La2S2Se (Immm)

This crystal was derived from Sc2S2Se (Immm; itself a constructed crystal) by replacing Sc by La.

Method
Our DFT code relaxed the cell in r2SCAN, with our DFT code's soft PAW datasets, plane waves to 500 eV, Gaussian smearing of 0.02 eV. That geometry also served for the hybrid HSE06 (our DFT code). A copy was also relaxed with PBEsol (our DFT code).

Computing times, on virtual CPUs of a shared AMD EPYC server
Method | k-points | One run
r2SCAN (our DFT code) | 7×7×7 | 58 s on 1 CPU
r2SCAN (VASP) | 7×7×7 | not given
PBEsol (our DFT code) | 7×7×7 | 32 s on 1 CPU
HSEsol (our DFT code) | 4×4×4 | 56 s on 1 CPU
HSE06 (our DFT code) | 4×4×4 | 62 s on 1 CPU
One run is the wall time to compute the 5-atom cell from scratch, at fixed geometry with those k-points, plus any analysis of its bands, orbitals and charges, which differs between methods.

The formation energy's elemental references include the S8 molecule. For the thermal conductivity, force constants were fitted to randomly displaced supercells, with k-meshes of their own, for the phonons' Boltzmann equation with three-phonon, four-phonon and isotope scattering. The crystal is perfect, ordered and at its 0 K volume, and conduction and scattering by electrons are left out. With r2SCAN or PBEsol, half of about 90 measured crystals came within a fifth and nine in ten within a factor of 2, not counting the softest and most anharmonic, for which no value is given. A random alloy can conduct several times less than an ordered one, and tens of times less if its masses differ widely. A learned potential lacks long-range dipole forces, and is typically 10 to 25% from DFT.

Structure
The crystal is orthorhombic (Immm). Its primitive cell in extended XYZ format, in Å:
5
Lattice="-4.3383 0 0 0 5.5676 0 2.1691 -2.7838 -6.9189" pbc="T T T"
S 0 2.784 -2.876
S -2.169 0 -4.043
La -2.169 2.784 -4.757
La 0 0 -2.162
Se -2.169 0 0

Stability
At 0 K, r2SCAN finds no imaginary vibration at the zone centre.

Properties
Band gap (eV): r2SCAN gives 2.52, HSE06 gives 3.01, PBEsol gives 2.00
Formation energy (eV/atom): r2SCAN gives −2.421, PBEsol gives −2.087
Volume per atom (Å³): r2SCAN gives 33.42, PBEsol gives 32.22
Mean lattice thermal conductivity at 300 K (W/(m K)): r2SCAN gives 5.45, PBEsol gives 5.13

In r2SCAN the gap is indirect; the valence edge is mainly S p; the conduction edge is mainly La d.